Relaxed surfaces of FeV2O6 (P-1)

Miller indices refer to the conventional cell with roughly a = 7.2 Å, b = 8.9 Å, c = 4.8 Å, alpha = 90.3°, beta = 93.7°, gamma = 102.0°. A slab's termination, or an adsorbate's site, needn't be the most stable one. Unless it was free, the lattice is the bulk crystal's, which may come from another functional.

A (100) slab with H added as an adsorbate (12 Fe, 1 H, 72 O and 24 V atoms, net moment 1 μB), relaxed in r2SCAN+U with the first 30 atoms held:
109
Lattice="9.6967 0 0 4.84 8.8642 0 0 0 29.022" pbc="T T F"
O 8.667 7.377 6.07
O 13.482 7.383 6.062
O 1.149 0.116 6.297
O 6.002 0.146 6.306
O 6.012 5.819 6.378
O 10.897 5.825 6.394
V 5.205 7.411 6.755
V 10.085 7.422 6.763
O 2.178 2.955 7.025
O 7.061 2.971 7.066
V 1.697 1.272 7.513
V 6.551 1.294 7.527
V 6.592 4.644 7.55
V 11.428 4.615 7.546
O 2.847 0.541 8.393
O 7.684 0.544 8.41
O 7.763 5.371 8.443
O 2.913 5.279 8.474
O 4.997 7.48 8.471
O 9.875 7.489 8.476
O 5.233 1.544 8.577
O 10.084 1.519 8.563
O 5.319 4.396 8.615
O 10.13 4.37 8.594
Fe 4.321 2.968 9.61
Fe 9.169 2.968 9.61
Fe 4.368 5.937 9.729
Fe 9.216 5.937 9.729
Fe 4.424 0.041 9.848
Fe 9.272 0.041 9.848
O 3.428 1.555 10.821
O 8.289 1.582 10.809
O 8.23 7.41 10.796
O 13.076 7.408 10.787
O 5.949 2.686 10.92
O 10.804 2.694 10.904
O 5.925 6.239 10.94
O 10.776 6.233 10.934
O 3.753 4.391 11.011
O 8.576 4.421 11.024
O 1.169 0.039 11.29
O 6.031 0.043 11.284
V 1.988 1.648 11.753
V 6.841 1.647 11.757
V 6.845 7.288 11.776
V 11.694 7.283 11.772
V 3.569 4.436 12.688
V 8.414 4.441 12.695
O 3.164 0.008 13.055
O 8.02 0.015 13.051
O 2.661 2.967 13.08
O 7.511 2.963 13.081
O 7.541 5.946 13.07
O 12.4 5.944 13.057
O 5.507 1.557 13.39
O 10.371 1.554 13.395
O 5.066 4.418 13.438
O 9.923 4.438 13.431
O 5.591 7.406 13.469
O 10.437 7.407 13.459
V 4.673 0.037 13.778
V 9.528 0.038 13.78
V 6.145 2.914 14.72
V 10.984 2.931 14.71
V 6.299 6.104 14.774
V 11.136 6.115 14.771
O 7.035 4.444 15.243
O 11.885 4.461 15.236
O 4.493 0.056 15.447
O 9.354 0.063 15.451
O 6.993 1.803 15.533
O 2.134 1.856 15.58
O 9.527 2.977 15.641
O 7.226 7.109 15.643
O 12.071 7.128 15.624
O 4.705 2.967 15.693
O 4.894 5.973 15.724
O 9.745 5.983 15.74
Fe 3.713 1.503 16.672
Fe 8.583 1.526 16.662
Fe 3.843 4.511 16.712
Fe 8.714 4.51 16.747
Fe 8.832 7.442 16.879
Fe 13.676 7.433 16.863
O 2.997 0.137 17.886
O 7.881 0.157 17.886
O 7.86 2.979 17.918
O 3.102 2.937 18.064
O 10.283 4.005 18.096
O 3.29 5.881 18.058
O 8.13 5.904 18.098
O 5.41 7.963 18.126
O 10.256 8.078 18.13
O 5.393 3.9 18.282
H 3.891 3.134 18.612
V 6.583 8.713 19.003
V 11.474 8.748 19.009
V 6.648 3.195 19.069
V 11.236 3.227 19.147
O 1.227 1.427 19.567
O 6.226 1.531 19.605
V 12.837 5.937 19.796
V 7.967 5.959 19.821
O 12.036 7.572 20.15
O 7.2 7.561 20.189
O 7.239 4.354 20.258
O 12.069 4.422 20.265
O 4.575 5.976 20.464
O 9.406 5.976 20.474

A (100) slab with H added as an adsorbate (12 Fe, 1 H, 72 O and 24 V atoms, net moment 1 μB), relaxed in r2SCAN+U with the first 30 atoms held:
109
Lattice="9.6967 0 0 4.84 8.8642 0 0 0 29.022" pbc="T T F"
O 8.667 7.377 6.07
O 13.482 7.383 6.062
O 1.149 0.116 6.297
O 6.002 0.146 6.306
O 6.012 5.819 6.378
O 10.897 5.825 6.394
V 5.205 7.411 6.755
V 10.085 7.422 6.763
O 2.178 2.955 7.025
O 7.061 2.971 7.066
V 1.697 1.272 7.513
V 6.551 1.294 7.527
V 6.592 4.644 7.55
V 11.428 4.615 7.546
O 2.847 0.541 8.393
O 7.684 0.544 8.41
O 7.763 5.371 8.443
O 2.913 5.279 8.474
O 4.997 7.48 8.471
O 9.875 7.489 8.476
O 5.233 1.544 8.577
O 10.084 1.519 8.563
O 5.319 4.396 8.615
O 10.13 4.37 8.594
Fe 4.321 2.968 9.61
Fe 9.169 2.968 9.61
Fe 4.368 5.937 9.729
Fe 9.216 5.937 9.729
Fe 4.424 0.041 9.848
Fe 9.272 0.041 9.848
O 3.431 1.552 10.816
O 8.289 1.583 10.813
O 8.235 7.405 10.798
O 13.073 7.412 10.784
O 5.951 2.692 10.92
O 10.806 2.686 10.888
O 5.929 6.227 10.945
O 10.77 6.241 10.945
O 3.751 4.397 11.005
O 8.583 4.423 11.038
O 1.184 0.025 11.263
O 6.025 0.052 11.286
V 1.985 1.637 11.738
V 6.838 1.65 11.758
V 6.848 7.283 11.773
V 11.694 7.292 11.778
V 8.416 4.441 12.708
V 3.561 4.453 12.682
O 3.176 0.013 13.059
O 2.654 2.977 13.052
O 7.507 2.964 13.088
O 7.547 5.956 13.084
O 12.406 5.97 13.061
O 12.838 8.859 13.059
O 10.32 1.514 13.351
O 5.507 1.569 13.395
O 5.051 4.421 13.437
O 9.919 4.42 13.449
O 5.606 7.41 13.478
O 10.443 7.422 13.475
V 4.684 0.045 13.781
V 9.507 0.026 13.789
V 11.012 2.902 14.616
V 6.157 2.938 14.718
V 6.333 6.129 14.786
V 11.186 6.14 14.827
O 7.031 4.464 15.226
O 11.915 4.564 15.258
O 4.519 0.081 15.463
O 9.359 0.067 15.471
O 2.164 1.85 15.527
O 6.97 1.816 15.551
O 4.721 3.014 15.718
O 4.922 5.998 15.744
O 7.255 7.124 15.676
O 12.102 7.188 15.675
O 9.517 3.017 15.757
O 9.775 6.035 15.785
Fe 3.726 1.535 16.629
Fe 8.61 1.585 16.604
Fe 3.777 4.555 16.602
Fe 8.874 4.489 16.795
Fe 8.879 7.495 16.876
Fe 13.725 7.468 16.865
O 2.99 0.167 17.883
O 7.893 0.201 17.886
O 3.066 2.992 17.976
O 7.823 3.015 17.981
O 3.375 5.874 18.101
O 8.249 5.93 18.141
O 5.402 8.035 18.234
O 10.258 8.195 18.249
O 10.288 3.927 18.32
O 5.325 3.82 18.519
H 4.437 3.361 18.589
V 6.635 8.75 19.042
V 1.798 3.206 19.116
V 11.562 8.769 19.058
V 6.769 3.164 19.236
O 1.385 1.527 19.637
O 6.448 1.542 19.82
V 12.917 5.932 19.817
V 8.106 6.002 19.849
O 12.154 7.549 20.157
O 7.284 7.587 20.195
O 2.442 4.357 20.288
O 7.391 4.372 20.32
O 4.65 5.955 20.49
O 9.544 6.068 20.499

A (100) slab with H added as an adsorbate (12 Fe, 1 H, 72 O and 24 V atoms, net moment 1 μB), relaxed in r2SCAN+U with the first 30 atoms held:
109
Lattice="9.6967 0 0 4.84 8.8642 0 0 0 29.022" pbc="T T F"
O 8.667 7.377 6.07
O 13.482 7.383 6.062
O 1.149 0.116 6.297
O 6.002 0.146 6.306
O 6.012 5.819 6.378
O 10.897 5.825 6.394
V 5.205 7.411 6.755
V 10.085 7.422 6.763
O 2.178 2.955 7.025
O 7.061 2.971 7.066
V 1.697 1.272 7.513
V 6.551 1.294 7.527
V 6.592 4.644 7.55
V 11.428 4.615 7.546
O 2.847 0.541 8.393
O 7.684 0.544 8.41
O 7.763 5.371 8.443
O 2.913 5.279 8.474
O 4.997 7.48 8.471
O 9.875 7.489 8.476
O 5.233 1.544 8.577
O 10.084 1.519 8.563
O 5.319 4.396 8.615
O 10.13 4.37 8.594
Fe 4.321 2.968 9.61
Fe 9.169 2.968 9.61
Fe 4.368 5.937 9.729
Fe 9.216 5.937 9.729
Fe 4.424 0.041 9.848
Fe 9.272 0.041 9.848
O 3.431 1.554 10.82
O 8.298 1.59 10.805
O 8.231 7.41 10.797
O 13.078 7.409 10.785
O 5.96 2.704 10.91
O 10.809 2.691 10.896
O 5.928 6.234 10.942
O 10.776 6.245 10.935
O 3.746 4.392 11.002
O 8.606 4.434 11.054
O 1.168 0.032 11.275
O 6.042 0.058 11.256
V 1.984 1.639 11.747
V 6.841 1.656 11.745
V 6.847 7.286 11.776
V 11.691 7.299 11.771
V 3.566 4.431 12.679
V 8.429 4.451 12.721
O 3.146 0.024 13.047
O 8.014 0.005 13.042
O 2.657 2.967 13.073
O 7.521 2.963 13.08
O 12.391 5.937 13.061
O 7.541 5.954 13.08
O 10.346 1.546 13.37
O 5.513 1.566 13.37
O 5.061 4.413 13.427
O 10.398 7.445 13.439
O 9.927 4.46 13.483
O 5.587 7.403 13.47
V 9.524 0.039 13.769
V 4.659 0.057 13.768
V 6.176 2.916 14.703
V 11.045 2.897 14.739
V 11.161 6.109 14.722
V 6.288 6.096 14.774
O 7.04 4.435 15.224
O 11.879 4.371 15.312
O 4.509 0.088 15.45
O 9.352 0.053 15.448
O 2.182 1.728 15.49
O 7.002 1.79 15.521
O 12.072 7.109 15.642
O 9.597 2.901 15.706
O 4.734 2.973 15.689
O 4.885 5.932 15.734
O 7.181 7.098 15.669
O 9.681 5.956 15.846
Fe 8.581 1.514 16.648
Fe 3.756 1.544 16.65
Fe 3.838 4.478 16.715
Fe 8.878 4.478 16.772
Fe 8.884 7.445 16.778
Fe 13.647 7.428 16.8
O 2.956 0.114 17.823
O 7.869 0.161 17.926
O 2.954 2.963 17.907
O 7.814 3.058 17.875
O 3.331 5.899 18.098
O 5.359 8.029 18.143
O 10.188 8.273 18.155
O 5.359 3.927 18.285
O 10.219 3.936 18.335
O 8.309 6.014 18.251
V 6.62 3.261 19.042
V 6.577 8.74 18.961
V 11.451 8.809 19.026
V 1.768 3.192 19.07
O 1.332 1.496 19.564
O 6.281 1.595 19.647
V 12.841 5.943 19.8
V 8.013 6.025 19.874
O 11.83 7.454 20.145
O 7.233 4.498 20.229
O 7.162 7.548 20.166
O 2.428 4.354 20.255
O 4.547 6.102 20.514
H 10.289 6.635 20.564
O 9.479 6.126 20.79

A (100) slab with H added as an adsorbate (12 Fe, 1 H, 72 O and 24 V atoms, net moment 1 μB), relaxed in r2SCAN+U with the first 30 atoms held:
109
Lattice="9.6967 0 0 4.84 8.8642 0 0 0 29.022" pbc="T T F"
O 8.667 7.377 6.07
O 13.482 7.383 6.062
O 1.149 0.116 6.297
O 6.002 0.146 6.306
O 6.012 5.819 6.378
O 10.897 5.825 6.394
V 5.205 7.411 6.755
V 10.085 7.422 6.763
O 2.178 2.955 7.025
O 7.061 2.971 7.066
V 1.697 1.272 7.513
V 6.551 1.294 7.527
V 6.592 4.644 7.55
V 11.428 4.615 7.546
O 2.847 0.541 8.393
O 7.684 0.544 8.41
O 7.763 5.371 8.443
O 2.913 5.279 8.474
O 4.997 7.48 8.471
O 9.875 7.489 8.476
O 5.233 1.544 8.577
O 10.084 1.519 8.563
O 5.319 4.396 8.615
O 10.13 4.37 8.594
Fe 4.321 2.968 9.61
Fe 9.169 2.968 9.61
Fe 4.368 5.937 9.729
Fe 9.216 5.937 9.729
Fe 4.424 0.041 9.848
Fe 9.272 0.041 9.848
O 3.437 1.562 10.813
O 8.292 1.58 10.813
O 8.231 7.411 10.795
O 13.077 7.405 10.792
O 5.952 2.679 10.914
O 10.817 2.712 10.885
O 10.778 6.226 10.935
O 5.925 6.252 10.944
O 3.774 4.402 11.027
O 8.576 4.423 11.026
O 6.026 0.032 11.275
O 1.184 0.054 11.259
V 1.99 1.659 11.735
V 6.835 1.635 11.754
V 6.843 7.306 11.774
V 11.694 7.277 11.775
V 3.585 4.446 12.703
V 8.406 4.441 12.695
O 3.167 0.007 13.048
O 7.988 0.013 13.046
O 2.668 2.972 13.064
O 7.507 2.964 13.08
O 7.535 5.949 13.074
O 12.39 5.942 13.07
O 5.516 1.537 13.369
O 10.337 1.57 13.359
O 5.076 4.449 13.463
O 9.907 4.427 13.45
O 10.422 7.382 13.464
O 5.549 7.452 13.454
V 4.683 0.034 13.76
V 9.496 0.052 13.78
V 6.207 2.907 14.746
V 11.003 2.889 14.678
V 6.321 6.116 14.737
V 11.113 6.068 14.776
O 11.869 4.442 15.221
O 7.037 4.379 15.317
O 4.519 0.065 15.438
O 9.34 0.081 15.461
O 7.023 1.736 15.518
O 2.171 1.77 15.461
O 12.014 7.085 15.64
O 4.741 2.919 15.681
O 9.611 2.947 15.713
O 7.223 7.116 15.672
O 4.835 5.945 15.824
O 9.699 5.945 15.774
Fe 3.728 1.536 16.623
Fe 8.595 1.543 16.668
Fe 3.954 4.486 16.734
Fe 8.755 4.485 16.742
Fe 13.712 7.413 16.78
Fe 8.79 7.485 16.802
O 2.896 3.05 17.812
O 7.851 0.119 17.872
O 2.972 0.201 17.883
O 7.795 3.043 17.901
O 3.311 5.967 18.124
O 10.179 8.152 18.13
O 8.183 6.014 18.212
O 5.369 8.133 18.164
O 5.322 3.881 18.314
O 10.163 4.028 18.305
V 11.427 3.275 19.008
V 6.574 8.82 19.001
V 11.437 8.761 18.981
V 6.591 3.225 19.064
O 6.248 1.538 19.606
O 1.311 1.597 19.557
V 7.945 6.024 19.85
V 12.844 5.978 19.808
O 2.408 4.378 20.22
O 7.181 4.494 20.234
O 11.829 7.502 20.166
O 7.145 7.556 20.171
O 4.558 6.119 20.518
H 10.224 6.651 20.522
O 9.443 6.094 20.718

A (100) slab (12 Fe, 72 O and 24 V atoms), relaxed in r2SCAN+U with the first 30 atoms held:
108
Lattice="9.6967 0 0 4.84 8.8642 0 0 0 29.022" pbc="T T F"
O 8.667 7.377 6.07
O 13.482 7.383 6.062
O 1.149 0.116 6.297
O 6.002 0.146 6.306
O 6.012 5.819 6.378
O 10.897 5.825 6.394
V 5.205 7.411 6.755
V 10.085 7.422 6.763
O 2.178 2.955 7.025
O 7.061 2.971 7.066
V 1.697 1.272 7.513
V 6.551 1.294 7.527
V 6.592 4.644 7.55
V 11.428 4.615 7.546
O 2.847 0.541 8.393
O 7.684 0.544 8.41
O 7.763 5.371 8.443
O 2.913 5.279 8.474
O 4.997 7.48 8.471
O 9.875 7.489 8.476
O 5.233 1.544 8.577
O 10.084 1.519 8.563
O 5.319 4.396 8.615
O 10.13 4.37 8.594
Fe 4.321 2.968 9.61
Fe 9.169 2.968 9.61
Fe 4.368 5.937 9.729
Fe 9.216 5.937 9.729
Fe 4.424 0.041 9.848
Fe 9.272 0.041 9.848
O 3.429 1.549 10.829
O 8.296 1.59 10.803
O 8.233 7.41 10.804
O 13.082 7.408 10.778
O 5.952 2.692 10.922
O 10.81 2.695 10.891
O 5.93 6.232 10.938
O 10.779 6.242 10.931
O 3.757 4.389 11.005
O 8.593 4.429 11.043
O 6.049 0.054 11.245
O 1.169 0.031 11.283
V 1.979 1.646 11.749
V 6.845 1.647 11.75
V 6.844 7.282 11.777
V 11.694 7.302 11.761
V 3.573 4.43 12.682
V 8.421 4.444 12.711
O 8.013 0.01 13.036
O 12.399 5.937 13.049
O 3.152 0.006 13.075
O 2.657 2.97 13.072
O 7.511 2.96 13.081
O 7.536 5.945 13.077
O 5.496 1.539 13.387
O 10.35 1.549 13.366
O 5.068 4.419 13.439
O 10.404 7.449 13.431
O 9.923 4.463 13.463
O 5.587 7.398 13.474
V 4.652 0.037 13.806
V 9.524 0.043 13.768
V 6.153 2.908 14.707
V 11.026 2.924 14.736
V 11.184 6.125 14.71
V 6.285 6.101 14.775
O 7.046 4.44 15.242
O 11.887 4.393 15.293
O 9.355 0.064 15.44
O 4.49 0.01 15.504
O 2.153 1.756 15.5
O 6.994 1.787 15.51
O 12.103 7.126 15.605
O 9.554 2.938 15.661
O 4.713 2.952 15.674
O 4.899 5.942 15.746
O 7.212 7.103 15.658
O 9.716 6.007 15.812
Fe 8.578 1.532 16.648
Fe 3.724 1.533 16.664
Fe 3.837 4.495 16.743
Fe 8.729 4.496 16.731
Fe 8.876 7.361 16.813
Fe 13.65 7.436 16.832
O 2.998 0.087 17.817
O 7.846 0.165 17.875
O 2.918 2.982 17.879
O 7.758 3.001 17.858
O 3.26 5.916 18.09
O 8.15 5.989 18.08
O 5.374 8.02 18.12
O 10.225 8.05 18.086
O 5.318 3.944 18.201
O 10.158 3.929 18.21
V 6.542 3.227 18.995
V 11.386 3.21 19.005
V 6.586 8.736 18.955
V 11.425 8.762 18.971
O 1.301 1.504 19.505
O 6.14 1.53 19.524
V 7.935 5.982 19.806
V 12.755 5.958 19.8
O 11.98 7.588 20.141
O 7.162 4.401 20.178
O 11.983 4.369 20.202
O 7.15 7.591 20.157
O 4.476 5.982 20.496
O 9.344 6.005 20.517
